Relaxed point defects in Cu2Ga2Te3Se (C2)

Each is one defect in a periodic cell, named by the atoms that it adds and removes. Nearby atoms may have rearranged, and its site needn't be the most stable one. Unless it was free, the lattice is the bulk crystal's, which may come from another functional.

One Se vacancy (Cu12Ga12Se5Te18, charge -2), loosely relaxed in r2SCAN+rVV10:
47
Lattice="3.9124 -8.8553 5.29 3.9124 8.8553 5.29 -5.2605 0 10.5442" pbc="T T T"
Cu -0.819 0.581 3.641
Te 1.164 -1.43 4.018
Te 1.301 4.406 4.035
Te 3.9 1.424 5.32
Te 3.875 7.51 5.439
Te 3.933 -4.599 5.506
Cu 1.975 -2.965 5.988
Cu 1.939 2.964 6.043
Te -0.051 1.379 6.372
Ga 4.497 5.786 7.345
Ga 4.516 -0.137 7.374
Ga 4.321 -6.538 7.721
Se 2.585 -1.574 7.914
Se 2.59 4.323 7.933
Ga 0.679 -0.094 8.463
Ga 0.684 5.786 8.55
Te -1.36 -1.535 9.296
Te -1.364 4.337 9.288
Te 5.23 1.377 9.441
Cu 3.137 -3.01 9.815
Cu 3.272 3.001 9.822
Cu -3.285 0.073 9.859
Te 1.237 -4.685 10.32
Te 1.322 1.434 10.545
Te 1.377 7.435 10.476
Cu -0.573 -3.041 11.219
Cu -0.55 3.024 11.334
Te 3.884 -1.552 11.819
Cu 5.828 0.245 11.814
Te -2.491 1.466 11.857
Te 3.998 4.267 11.902
Ga 1.859 -5.982 12.482
Ga 1.943 5.767 12.54
Ga 1.781 -0.186 12.636
Se -0.012 -7.456 13.204
Se -0.066 -1.713 13.203
Se -0.022 4.43 13.239
Ga 4.929 1.971 13.408
Ga -1.907 -0.174 13.782
Ga -1.886 -6.006 13.926
Ga -1.942 5.869 13.916
Te 2.478 1.425 14.548
Cu 0.539 3.002 15.107
Cu 0.543 -3.019 15.172
Cu 3.287 0.035 16.552
Te 1.333 -1.531 17.114
Te 1.31 4.35 17.152

One Se vacancy (Cu12Ga12Se5Te18, charge -1, atomic moments summing to 0.8 μB), relaxed in r2SCAN+rVV10:
47
Lattice="3.9124 -8.8553 5.29 3.9124 8.8553 5.29 -5.2605 0 10.5442" pbc="T T T"
Cu -0.882 0.599 3.774
Te 1.188 4.255 3.931
Te 1.156 -1.437 4.014
Te 3.886 1.426 5.331
Te 3.937 -4.565 5.437
Te 3.848 7.415 5.358
Cu 1.967 -2.96 5.989
Cu 1.923 2.992 6.019
Te -0.056 1.39 6.365
Te 0.102 -4.609 6.637
Ga 4.488 5.786 7.325
Ga 4.189 -6.642 7.404
Ga 4.531 -0.134 7.398
Se 2.597 -1.578 7.921
Se 2.603 4.303 7.927
Ga 0.669 -0.128 8.448
Ga 1.015 -6.652 8.458
Ga 0.716 5.785 8.533
Te -1.378 -1.56 9.272
Te -1.35 4.349 9.278
Te 5.262 1.385 9.481
Cu -3.325 0.006 9.816
Cu 3.282 2.989 9.834
Cu 3.23 -2.955 9.855
Te 1.261 -4.568 10.416
Te 1.314 1.427 10.521
Te 1.374 7.415 10.492
Cu -0.631 -2.992 11.254
Cu -0.577 2.981 11.305
Te 4.038 -1.447 11.841
Te -2.527 1.405 11.804
Cu 6.059 0.524 12.012
Ga 1.852 -5.998 12.513
Ga 1.938 5.733 12.533
Ga 1.846 -0.173 12.602
Se -0.026 -7.461 13.195
Se -0.031 -1.678 13.194
Se -0.03 4.372 13.202
Ga -1.908 -0.174 13.791
Ga -1.905 -6 13.884
Ga -2.003 5.742 13.868
Te 2.469 1.398 14.594
Cu 0.57 -2.994 15.134
Cu 0.521 2.978 15.094
Cu 3.277 -0.008 16.577
Te 1.321 -1.563 17.12
Te 1.293 4.35 17.12

One Te vacancy (Cu12Ga12Se6Te17, charge +2), relaxed in r2SCAN+rVV10:
47
Lattice="3.9124 -8.8553 5.29 3.9124 8.8553 5.29 -5.2605 0 10.5442" pbc="T T T"
Ga 0.684 2.428 2.559
Te 1.309 -1.571 3.989
Te 1.242 4.411 4.061
Cu -0.661 -0.011 4.49
Cu 1.974 2.963 6.037
Cu 1.609 -2.617 6.211
Te 0.036 1.384 6.518
Ga 4.446 -0.138 7.299
Ga 4.444 5.715 7.326
Se 2.509 -7.548 7.897
Se 2.553 4.32 7.932
Se 2.586 -1.541 8.007
Ga 0.664 -6.041 8.568
Ga 0.674 -0.108 8.571
Ga 0.662 5.773 8.564
Te -1.37 -1.548 9.289
Te 5.184 1.401 9.325
Te -1.412 4.318 9.314
Cu -3.348 -0.061 9.838
Cu 3.221 2.968 9.772
Cu 3.178 -2.939 9.857
Te 1.283 -4.468 10.557
Te 1.283 1.49 10.56
Te 1.283 7.367 10.561
Cu -0.609 -2.941 11.259
Cu 5.912 -0.059 11.276
Cu -0.657 2.965 11.339
Te 3.937 -1.546 11.826
Te -2.624 1.405 11.785
Te 3.974 4.318 11.798
Ga 1.903 -6.04 12.543
Ga 1.89 -0.109 12.547
Ga 1.901 5.77 12.555
Se -0.027 -1.536 13.108
Se 0.062 -7.545 13.218
Se 0.007 4.32 13.18
Ga -1.889 -0.132 13.814
Ga -1.884 5.717 13.785
Te 2.531 1.385 14.598
Cu 0.949 -2.618 14.903
Cu 0.595 2.968 15.076
Te -1.346 1.466 15.83
Te -1.35 7.287 15.83
Cu 3.231 -0.006 16.628
Te 1.259 -1.565 17.122
Te 1.323 4.411 17.055
Ga 1.881 2.424 18.551

One Te vacancy (Cu12Ga12Se6Te17, charge -2), loosely relaxed in r2SCAN+rVV10:
47
Lattice="3.9124 -8.8553 5.29 3.9124 8.8553 5.29 -5.2605 0 10.5442" pbc="T T T"
Te 1.301 -1.502 4.035
Ga 2.767 5.095 3.979
Cu -0.703 0.067 4.466
Cu 2.114 3.244 5.785
Cu 2.015 -2.952 6.012
Te 0.141 1.552 6.406
Ga 4.568 -0.196 7.267
Ga 4.564 5.867 7.275
Se 2.533 -7.461 7.859
Ga 4.209 -5.444 7.899
Se 2.666 4.38 7.867
Se 2.684 -1.656 7.952
Ga 0.787 -0.115 8.438
Ga 0.621 -6.161 8.527
Ga 0.732 5.777 8.489
Te -1.363 -1.412 9.268
Te 5.186 1.413 9.284
Te -1.349 4.372 9.292
Cu 3.595 -3.592 9.425
Cu 3.226 2.983 9.8
Cu -3.327 0.177 9.93
Te 1.333 -4.492 10.472
Te 1.256 1.471 10.521
Te 1.299 7.347 10.554
Cu -0.599 -2.913 11.223
Cu 5.873 -0.066 11.284
Cu -0.689 2.962 11.373
Te 3.954 -1.769 11.594
Te 3.917 4.371 11.854
Te -2.818 1.674 11.982
Ga 1.916 -0.239 12.43
Ga 1.886 -6.042 12.555
Ga 1.79 5.741 12.635
Se -0.027 -7.487 13.165
Se -0.033 -1.556 13.156
Se -0.08 4.337 13.244
Ga -1.929 -0.029 13.724
Ga -1.902 -5.997 13.816
Te 2.515 1.208 14.57
Cu 0.666 2.915 15.007
Cu 0.605 -2.853 15.122
Te -1.3 -4.448 15.813
Te -1.325 1.466 15.82
Te -1.31 7.351 15.793
Cu 3.171 -0.161 16.675
Te 1.348 4.356 17.037
Te 1.277 -1.802 17.377

One Te vacancy (Cu12Ga12Se6Te17, charge +1, atomic moments summing to 0.7 μB), relaxed in r2SCAN+rVV10:
47
Lattice="3.9124 -8.8553 5.29 3.9124 8.8553 5.29 -5.2605 0 10.5442" pbc="T T T"
Ga 0.694 2.275 2.719
Te 1.29 -1.513 3.967
Te 1.249 4.387 4.052
Cu -0.639 0.12 4.433
Te 3.895 7.31 5.273
Cu 2.037 3.003 6.044
Cu 1.563 -2.606 6.167
Te 0.104 1.414 6.517
Ga 4.474 5.735 7.297
Ga 4.397 -0.14 7.401
Se 2.439 -7.516 7.814
Se 2.566 4.376 7.945
Se 2.556 -1.607 8.001
Ga 0.664 -0.138 8.547
Ga 0.644 -6.002 8.561
Ga 0.685 5.83 8.579
Te -1.346 -1.586 9.31
Te 5.177 1.472 9.29
Te -1.361 4.34 9.323
Cu 3.169 2.965 9.765
Cu 3.169 -2.978 9.872
Cu -3.301 -0.094 9.894
Te 1.246 1.473 10.536
Te 1.296 -4.511 10.598
Te 1.273 7.47 10.568
Cu 5.864 -0.045 11.18
Cu -0.589 -2.965 11.281
Cu -0.662 2.978 11.358
Te 3.925 -1.542 11.812
Te -2.611 1.401 11.831
Te 3.931 4.333 11.777
Te -2.558 -4.422 11.914
Ga 1.88 -0.104 12.53
Ga 1.881 5.813 12.538
Ga 1.937 -6.094 12.595
Se -0.005 -1.551 13.127
Se 0.024 4.324 13.199
Se 0.16 -7.511 13.332
Ga -1.845 -0.124 13.842
Ga -1.873 5.704 13.792
Te 2.516 1.416 14.573
Cu 0.983 -2.615 14.925
Cu 0.627 3.056 15.175
Te -1.307 1.459 15.866
Cu 3.161 0.107 16.713
Te 1.231 -1.575 17.156
Ga 1.741 1.904 17.904

One Te vacancy (Cu12Ga12Se6Te17, charge -1, atomic moments summing to 0.8 μB), relaxed in r2SCAN+rVV10:
47
Lattice="3.9124 -8.8553 5.29 3.9124 8.8553 5.29 -5.2605 0 10.5442" pbc="T T T"
Te 1.283 -1.541 4.058
Cu -0.717 0.029 4.529
Te 3.828 1.535 5.231
Cu 1.838 3.446 5.187
Te 3.948 -4.476 5.439
Cu 1.984 -2.949 6.076
Te 0.133 1.559 6.409
Ga 4.481 -0.114 7.266
Ga 4.558 5.814 7.3
Se 2.622 4.331 7.736
Se 2.521 -7.511 7.918
Ga 4.401 -5.729 7.967
Se 2.673 -1.617 7.979
Ga 0.779 -0.104 8.442
Ga 0.636 -6.125 8.536
Ga 0.752 5.749 8.496
Te -1.352 -1.447 9.274
Te 5.171 1.437 9.305
Te -1.357 4.369 9.307
Cu 4 -3.852 9.656
Cu 3.19 3.018 9.729
Cu -3.306 0.146 9.854
Te 1.44 -4.453 10.446
Te 1.258 1.468 10.538
Te 1.273 7.329 10.57
Cu -0.56 -2.923 11.228
Cu 5.878 -0.048 11.294
Cu -0.685 2.96 11.377
Te 3.968 -1.756 11.628
Te -2.524 -4.504 11.796
Te 3.868 4.361 11.839
Te -2.772 1.569 11.937
Ga 1.895 -6.023 12.55
Ga 1.909 -0.228 12.464
Ga 1.757 5.737 12.651
Se -0.022 -7.467 13.159
Se -0.018 -1.59 13.194
Se -0.17 4.353 13.276
Ga -1.926 -0.096 13.751
Ga -1.885 -5.996 13.898
Ga -2.437 5.397 14.319
Te 2.491 1.271 14.585
Cu 0.611 2.944 15.054
Cu 0.569 -2.912 15.164
Te -1.298 7.376 15.83
Cu 3.183 -0.115 16.651
Te 1.242 -1.697 17.327

One Ga vacancy (Cu12Ga11Se6Te18, charge -3), loosely relaxed in r2SCAN+rVV10:
47
Lattice="3.9124 -8.8553 5.29 3.9124 8.8553 5.29 -5.2605 0 10.5442" pbc="T T T"
Te 1.234 4.247 3.847
Te 1.297 -1.546 4.039
Cu -0.72 0.02 4.448
Te 3.861 1.414 5.266
Te 4.009 -4.591 5.433
Cu 2.089 -3.007 5.985
Cu 1.949 3.049 5.961
Te 0.028 1.412 6.507
Ga 4.512 -0.125 7.289
Ga 4.498 5.805 7.317
Se 2.653 -7.411 7.915
Se 2.612 -1.581 7.916
Se 2.605 4.336 7.914
Ga 0.746 -6.188 8.523
Ga 0.716 -0.134 8.519
Ga 0.686 5.753 8.533
Te -1.372 -1.52 9.299
Te 5.207 1.41 9.307
Te -1.367 4.344 9.325
Cu 3.289 -3.016 9.775
Cu 3.242 2.967 9.814
Cu -3.266 0.112 9.863
Te 1.27 -4.485 10.53
Te 1.292 1.445 10.563
Te 1.288 7.338 10.569
Cu -0.652 -2.958 11.296
Cu 5.878 0.042 11.41
Cu -0.709 2.874 11.35
Te 3.933 -1.58 11.789
Te -2.769 1.511 11.904
Te 3.964 4.346 11.853
Ga 1.864 -6.038 12.578
Ga 1.871 -0.175 12.576
Ga 1.867 5.73 12.6
Se -0.043 -7.446 13.199
Se -0.007 -1.616 13.2
Se -0.067 4.35 13.195
Ga -1.927 -0.112 13.654
Ga -1.896 -5.912 13.897
Ga -2.038 5.74 13.929
Te 2.492 1.392 14.591
Cu 0.516 -2.981 15.122
Cu 0.524 2.956 15.072
Te -1.323 7.408 15.852
Cu 3.261 0.015 16.61
Te 1.318 -1.561 17.124
Te 1.276 4.355 17.077

One Ga vacancy (Cu12Ga11Se6Te18, charge -2, atomic moments summing to 0.8 μB), loosely relaxed in r2SCAN+rVV10:
47
Lattice="3.9124 -8.8553 5.29 3.9124 8.8553 5.29 -5.2605 0 10.5442" pbc="T T T"
Te 1.232 4.188 3.834
Te 1.295 -1.541 4.031
Cu -0.716 0.022 4.449
Te 3.878 1.432 5.285
Te 3.907 7.391 5.296
Te 4.007 -4.597 5.437
Cu 2.095 -2.997 5.983
Cu 1.956 3.043 5.968
Te 0.029 1.411 6.507
Te 0.056 -4.493 6.561
Ga 4.508 -0.128 7.306
Ga 4.504 5.8 7.308
Se 2.669 -7.424 7.903
Se 2.612 -1.597 7.925
Se 2.601 4.34 7.913
Ga 0.756 -6.186 8.5
Ga 0.713 -0.13 8.52
Ga 0.692 5.766 8.542
Te -1.372 -1.515 9.323
Te 5.188 1.413 9.322
Te -1.382 4.36 9.316
Cu 3.283 -3.049 9.772
Cu 3.231 2.984 9.822
Cu -3.296 0.089 9.875
Te 1.273 -4.501 10.526
Te 1.286 1.455 10.561
Te 1.287 7.355 10.573
Cu -0.637 -2.963 11.302
Cu -0.671 2.921 11.335
Cu 5.862 0.037 11.414
Te 3.93 -1.598 11.775
Te -2.706 1.528 11.869
Ga 1.857 -6.05 12.587
Ga 1.872 -0.167 12.569
Ga 1.867 5.754 12.603
Se -0.052 -7.457 13.211
Se -0.023 -1.594 13.191
Se -0.054 4.352 13.203
Ga -1.933 -0.084 13.695
Ga -1.905 -5.921 13.903
Ga -2.049 5.722 13.908
Te 2.508 1.385 14.584
Cu 0.49 -2.97 15.105
Cu 0.547 2.952 15.069
Cu 3.252 0.012 16.615
Te 1.306 -1.564 17.12
Te 1.29 4.346 17.081

One interstitial Se atom (Cu12Ga12Se7Te18, charge -2), loosely relaxed in r2SCAN+rVV10:
49
Lattice="3.9124 -8.8553 5.29 3.9124 8.8553 5.29 -5.2605 0 10.5442" pbc="T T T"
Te 1.445 -1.499 3.933
Cu -0.257 0.392 4.233
Te 3.828 7.312 5.224
Te 3.748 1.471 5.318
Cu 1.857 -3.008 5.979
Cu 1.904 3.097 5.958
Te 0.007 1.501 6.551
Ga 4.514 -5.949 7.212
Ga 4.047 -0.138 7.33
Ga 4.488 5.791 7.256
Se 2.61 -7.357 7.741
Se 2.289 -1.662 7.946
Se 2.597 4.348 7.868
Ga 0.644 -6.091 8.546
Ga 0.482 -0.179 8.537
Ga 0.823 5.913 8.586
Te 5.142 -4.434 9.219
Te -1.505 -1.618 9.332
Te 5.04 1.383 9.271
Te -1.29 4.49 9.438
Cu 3.141 -2.964 9.768
Cu -3.423 -0.016 9.793
Cu 3.15 2.998 9.782
Te 2.059 7.439 10.231
Te 1.253 1.41 10.521
Te 1.261 -4.489 10.571
Cu -0.66 -2.973 11.289
Cu 5.844 0.004 11.257
Cu -0.636 2.914 11.387
Te -2.648 1.401 11.747
Te 3.93 -1.591 11.758
Te 3.78 4.333 11.859
Se -0.305 6.589 11.989
Ga 1.939 -0.14 12.554
Ga 1.891 -5.918 12.713
Ga 1.592 5.449 12.828
Se 0.041 -1.553 13.096
Se 0.024 -7.452 13.192
Se -0.02 3.745 13.547
Ga -1.832 5.702 13.624
Ga -1.791 -0.09 13.749
Ga -2.002 -6.153 13.78
Te 2.716 1.116 14.74
Cu 0.5 -2.933 14.998
Cu 0.745 2.517 15.408
Te -1.424 -4.46 15.707
Cu 4.058 -0.05 16.561
Te 0.683 -1.501 17.09
Te 1.305 4.31 17.111

One interstitial Se atom (Cu12Ga12Se7Te18, charge -1, atomic moments summing to 0.7 μB), loosely relaxed in r2SCAN+rVV10:
49
Lattice="3.9124 -8.8553 5.29 3.9124 8.8553 5.29 -5.2605 0 10.5442" pbc="T T T"
Te 1.362 -1.512 3.939
Cu -0.31 0.417 4.276
Te 3.829 7.317 5.212
Te 3.779 1.412 5.339
Cu 1.936 3.053 5.942
Cu 1.857 -3.004 5.969
Te 0.021 1.494 6.574
Ga 4.508 -5.951 7.214
Ga 4.484 5.776 7.236
Ga 4.099 -0.187 7.37
Se 2.597 -7.359 7.743
Se 2.605 4.326 7.847
Se 2.31 -1.682 7.938
Ga 0.652 -6.067 8.539
Ga 0.515 -0.187 8.547
Ga 0.804 5.868 8.508
Te 5.156 -4.45 9.223
Te 5.048 1.393 9.278
Te -1.482 -1.607 9.364
Te -1.294 4.485 9.425
Cu 3.159 -2.978 9.764
Cu -3.418 -0.017 9.792
Cu 3.143 2.994 9.778
Te 2.004 7.421 10.196
Te 1.25 1.411 10.529
Te 1.266 -4.479 10.571
Cu -0.647 -2.972 11.313
Cu 5.84 0.005 11.258
Cu -0.642 2.914 11.369
Te 3.909 -1.578 11.742
Te -2.653 1.406 11.744
Te 3.782 4.337 11.848
Se -0.163 6.598 11.927
Ga 1.898 -0.152 12.557
Ga 1.896 -5.919 12.698
Ga 1.646 5.426 12.911
Se -0.003 -1.557 13.14
Se 0.029 -7.444 13.201
Se -0.084 3.796 13.53
Ga -1.834 5.719 13.63
Ga -1.996 -6.142 13.783
Ga -1.854 -0.088 13.754
Te 2.685 1.17 14.701
Cu 0.511 -2.925 15.034
Cu 0.708 2.567 15.392
Te -1.425 -4.454 15.719
Cu 3.986 -0.016 16.542
Te 0.802 -1.489 17.109
Te 1.31 4.319 17.113

One interstitial Te atom (Cu12Ga12Se6Te19, charge -2), loosely relaxed in r2SCAN+rVV10:
49
Lattice="3.9124 -8.8553 5.29 3.9124 8.8553 5.29 -5.2605 0 10.5442" pbc="T T T"
Te 1.239 -1.429 3.98
Cu -0.752 0.06 4.558
Te 3.831 -4.358 5.203
Te 3.829 1.48 5.277
Te 3.882 7.364 5.273
Cu 1.97 -2.808 5.979
Ga 4.258 -6.907 6.228
Cu 1.934 3.064 6.187
Te 0.155 -4.5 6.556
Te 0.03 1.423 6.568
Ga 4.528 -0.095 7.252
Ga 4.471 5.852 7.303
Se 2.598 -1.502 7.89
Se 2.465 -7.456 8.012
Se 2.652 4.387 8.028
Ga 0.638 -6.068 8.605
Ga 0.723 -0.108 8.59
Ga 0.693 5.761 8.599
Te -1.366 -1.538 9.223
Te 5.319 1.399 9.256
Te -1.285 4.254 9.393
Te 4.952 -4.227 9.691
Cu 3.503 3.035 9.78
Cu 2.936 -2.712 9.91
Cu -3.742 0.436 10.009
Te 1.666 1.439 10.524
Te 1.185 -4.435 10.616
Te 1.301 7.353 10.601
Cu -0.696 -2.869 11.32
Cu -0.259 2.936 11.336
Cu 5.845 0.034 11.38
Te -1.716 0.803 11.473
Te 3.894 -1.514 11.92
Ga 1.892 -6.015 12.601
Ga 2.01 5.733 12.562
Ga 1.845 -0.131 12.668
Te -2.96 2.955 12.994
Se -0.042 -7.395 13.16
Se 0.096 4.403 13.187
Se 0.108 -1.736 13.29
Ga -1.924 -5.875 13.719
Ga -1.794 -0.239 13.808
Ga -2.039 5.642 13.904
Te 2.462 1.413 14.678
Cu 0.511 2.974 15.075
Cu 0.68 -3.064 15.169
Cu 3.249 -0.032 16.646
Te 1.224 4.445 17.008
Te 1.309 -1.612 17.158

One interstitial Te atom (Cu12Ga12Se6Te19, charge -1, atomic moments summing to 0.7 μB), loosely relaxed in r2SCAN+rVV10:
49
Lattice="3.9124 -8.8553 5.29 3.9124 8.8553 5.29 -5.2605 0 10.5442" pbc="T T T"
Te 1.278 -1.454 4.006
Cu -0.715 0.05 4.523
Te 3.812 -4.427 5.168
Te 3.872 1.455 5.31
Te 3.896 7.414 5.31
Cu 1.972 -2.871 5.994
Cu 1.99 3.025 6.236
Ga 4.301 -6.822 6.302
Te 0.037 1.435 6.532
Te 0.101 -4.486 6.566
Ga 4.514 -0.142 7.279
Ga 4.491 5.857 7.32
Se 2.571 -1.542 7.89
Se 2.488 -7.488 7.95
Se 2.671 4.405 8.051
Ga 0.647 -6.079 8.561
Ga 0.692 -0.115 8.558
Ga 0.701 5.773 8.591
Te -1.442 -1.484 9.24
Te 5.293 1.395 9.251
Te -1.286 4.256 9.362
Te 5.054 -4.137 9.807
Cu 3.474 3.033 9.798
Cu 2.932 -2.747 9.898
Cu -3.682 0.44 10.033
Te 1.66 1.391 10.51
Te 1.183 -4.453 10.574
Te 1.297 7.373 10.584
Cu -0.687 -2.843 11.282
Cu 5.818 0.015 11.349
Cu -0.174 2.981 11.258
Te -1.726 0.917 11.52
Te 3.876 -1.522 11.909
Ga 1.882 -6.021 12.576
Ga 1.953 5.766 12.571
Ga 1.842 -0.144 12.681
Te -3.053 2.949 13.138
Se -0.056 -7.406 13.161
Se 0.055 4.388 13.178
Se 0.092 -1.743 13.283
Ga -1.956 -5.916 13.657
Ga -1.785 -0.234 13.822
Ga -1.989 5.709 13.898
Te 2.477 1.416 14.672
Cu 0.524 2.974 15.064
Cu 0.654 -3.106 15.158
Cu 3.232 -0.04 16.641
Te 1.234 4.457 16.987
Te 1.295 -1.632 17.135

One interstitial Te atom (Cu12Ga12Se6Te19, charge -3, atomic moments summing to 0.7 μB), loosely relaxed in r2SCAN+rVV10:
49
Lattice="3.9124 -8.8553 5.29 3.9124 8.8553 5.29 -5.2605 0 10.5442" pbc="T T T"
Te 1.25 -1.409 3.988
Cu -0.761 0.043 4.587
Te 3.811 1.53 5.258
Te 3.829 7.427 5.323
Cu 2.065 -2.792 5.945
Cu 1.896 3.074 6.196
Ga 4.237 -6.888 6.257
Te 0.288 -4.523 6.529
Te 0.016 1.408 6.598
Ga 4.547 -0.073 7.212
Ga 4.452 5.898 7.297
Se 2.606 -1.492 7.87
Se 2.651 4.403 8.021
Se 2.459 -7.449 8.061
Ga 0.625 -6.069 8.617
Ga 0.705 -0.15 8.596
Ga 0.698 5.775 8.587
Te -1.393 -1.575 9.196
Te 5.328 1.403 9.251
Te -1.276 4.272 9.383
Te 4.81 -4.28 9.711
Cu 3.517 3.051 9.763
Cu 2.855 -2.709 9.901
Cu -3.771 0.481 10.035
Te 1.707 1.4 10.487
Te 1.103 -4.429 10.636
Te 1.311 7.321 10.617
Cu -0.761 -2.848 11.346
Cu -0.181 2.928 11.259
Cu 5.798 0.073 11.424
Te -1.709 0.853 11.43
Te 3.873 -1.523 11.899
Ga 2.109 5.648 12.519
Ga 1.878 -6.008 12.6
Ga 1.827 -0.129 12.658
Te -3.011 2.987 13.027
Se 0.248 4.319 13.109
Se -0.045 -7.405 13.158
Se 0.075 -1.708 13.297
Ga -1.921 -5.872 13.711
Ga -1.818 -0.17 13.776
Ga -2 5.52 14.003
Te 2.479 1.364 14.693
Cu 0.548 2.955 15.056
Cu 0.733 -2.998 15.179
Te -1.355 -4.343 15.706
Cu 3.241 -0.084 16.67
Te 1.179 4.447 17.011
Te 1.298 -1.634 17.236

Se in place of one Cu atom (Cu11Ga12Se7Te18, charge +1), relaxed in r2SCAN+rVV10:
48
Lattice="3.9124 -8.8553 5.29 3.9124 8.8553 5.29 -5.2605 0 10.5442" pbc="T T T"
Te 1.405 -1.676 4.083
Te 1.247 4.322 4.052
Se -0.092 0.567 4.188
Te 3.896 1.417 5.32
Te 3.897 7.34 5.27
Cu 2.05 3.013 6.091
Cu 1.966 -3.05 6.168
Te 0.116 1.496 6.745
Ga 4.54 -5.93 7.225
Ga 4.501 -0.201 7.289
Ga 4.441 5.745 7.28
Se 2.464 -7.216 7.509
Se 2.62 -1.635 7.975
Se 2.578 4.365 7.974
Ga 0.578 -6.018 8.558
Ga 0.702 -0.282 8.631
Ga 0.666 5.784 8.632
Te -1.414 -1.615 9.31
Te 5.115 1.389 9.268
Te -1.38 4.3 9.304
Cu -3.335 -0.016 9.779
Cu 3.191 2.955 9.816
Cu 3.217 -2.99 9.863
Te 1.261 -4.482 10.569
Te 1.263 1.437 10.561
Te 1.313 7.286 10.651
Cu 5.827 -0.065 11.208
Cu -0.659 -2.966 11.33
Cu -0.685 2.913 11.327
Te -2.651 1.372 11.787
Te 3.84 4.343 11.844
Te 3.92 -1.589 11.864
Ga 1.771 -6.067 12.59
Ga 1.891 -0.125 12.574
Ga 1.726 5.681 12.614
Se -0.084 -7.512 13.206
Se -0.004 -1.551 13.158
Se -0.103 4.217 13.254
Ga -1.972 -6.058 13.819
Ga -1.879 -0.118 13.802
Ga -1.956 5.714 13.816
Te 2.531 1.346 14.639
Cu 0.639 -2.915 15.012
Cu 0.583 2.904 15.142
Te -1.327 -4.361 15.741
Cu 3.289 -0.069 16.624
Te 1.317 -1.598 17.089
Te 1.28 4.358 17.111

Se in place of one Ga atom (Cu12Ga11Se7Te18, charge +1), relaxed in r2SCAN+rVV10:
48
Lattice="3.9124 -8.8553 5.29 3.9124 8.8553 5.29 -5.2605 0 10.5442" pbc="T T T"
Te 1.262 -1.533 4.025
Te 1.312 4.433 4.098
Cu -0.74 -0.058 4.604
Te 3.893 1.44 5.313
Cu 1.976 -2.935 6.03
Cu 1.978 2.989 6.044
Te 0.024 1.406 6.536
Se 4.439 -6.199 7.3
Ga 4.495 -0.147 7.328
Ga 4.512 5.778 7.301
Se 2.584 -1.565 7.921
Se 2.619 4.341 7.924
Se 2.337 -7.699 8.034
Ga 0.694 -0.135 8.541
Ga 0.718 5.76 8.54
Ga 0.607 -6.075 8.56
Te -1.36 -1.555 9.303
Te 5.183 1.401 9.333
Te -1.344 4.346 9.28
Cu 3.196 -2.972 9.77
Cu -3.295 0.019 9.796
Cu 3.236 2.971 9.791
Te 1.272 -4.48 10.545
Te 1.316 1.436 10.567
Te 1.234 7.321 10.598
Cu -0.641 -2.961 11.297
Cu 5.833 -0.046 11.33
Cu -0.541 3.017 11.3
Te -2.418 1.391 11.727
Te 3.901 -1.607 11.796
Te 3.944 4.342 11.822
Ga 1.861 -6.057 12.571
Ga 1.866 -0.163 12.584
Ga 1.887 5.749 12.589
Se -0.036 -7.47 13.208
Se -0.04 -1.586 13.175
Se -0.001 4.328 13.225
Ga -1.936 -6.035 13.811
Ga -1.91 -0.137 13.827
Ga -1.879 5.792 13.803
Te 2.475 1.37 14.61
Cu 0.637 -2.924 15.043
Cu 0.545 2.952 15.113
Te -1.334 -4.331 15.746
Te -1.344 7.381 15.837
Cu 3.24 0.023 16.625
Te 1.297 -1.545 17.095
Te 1.305 4.356 17.087

Te in place of one Cu atom (Cu11Ga12Se6Te19, charge +1), loosely relaxed in r2SCAN+rVV10:
48
Lattice="3.9124 -8.8553 5.29 3.9124 8.8553 5.29 -5.2605 0 10.5442" pbc="T T T"
Te 1.429 -1.721 4.063
Te -0.22 0.629 4.102
Te 1.254 4.339 4.063
Te 3.877 1.397 5.312
Cu 2.053 3.018 6.089
Cu 1.973 -3.065 6.17
Te 0.118 1.515 6.823
Ga 4.569 -5.926 7.24
Se 2.373 -7.07 7.287
Ga 4.483 -0.214 7.278
Ga 4.465 5.722 7.266
Se 2.609 -1.648 7.98
Se 2.594 4.363 7.977
Ga 0.546 -6.004 8.545
Ga 0.691 5.781 8.65
Ga 0.704 -0.295 8.663
Te 5.109 1.379 9.241
Te -1.417 -1.62 9.331
Te -1.373 4.331 9.332
Cu -3.329 -0.014 9.781
Cu 3.2 2.953 9.822
Cu 3.212 -2.989 9.871
Te 1.28 -4.509 10.574
Te 1.281 1.429 10.579
Te 1.297 7.268 10.698
Cu 5.823 -0.109 11.164
Cu -0.642 -2.993 11.324
Cu -0.668 2.912 11.325
Te -2.632 1.373 11.778
Te 3.806 4.373 11.841
Te 3.927 -1.601 11.878
Ga 1.776 -6.053 12.636
Ga 1.906 -0.128 12.583
Ga 1.702 5.668 12.651
Se 0.009 -1.558 13.138
Se -0.08 -7.506 13.218
Se -0.115 4.193 13.277
Ga -1.963 -6.051 13.843
Ga -1.867 -0.133 13.783
Ga -1.95 5.718 13.816
Te 2.533 1.334 14.649
Cu 0.648 -2.881 15.01
Cu 0.572 2.87 15.158
Te -1.294 -4.338 15.742
Te -1.345 7.333 15.816
Cu 3.295 -0.059 16.638
Te 1.318 -1.585 17.097
Te 1.299 4.329 17.106
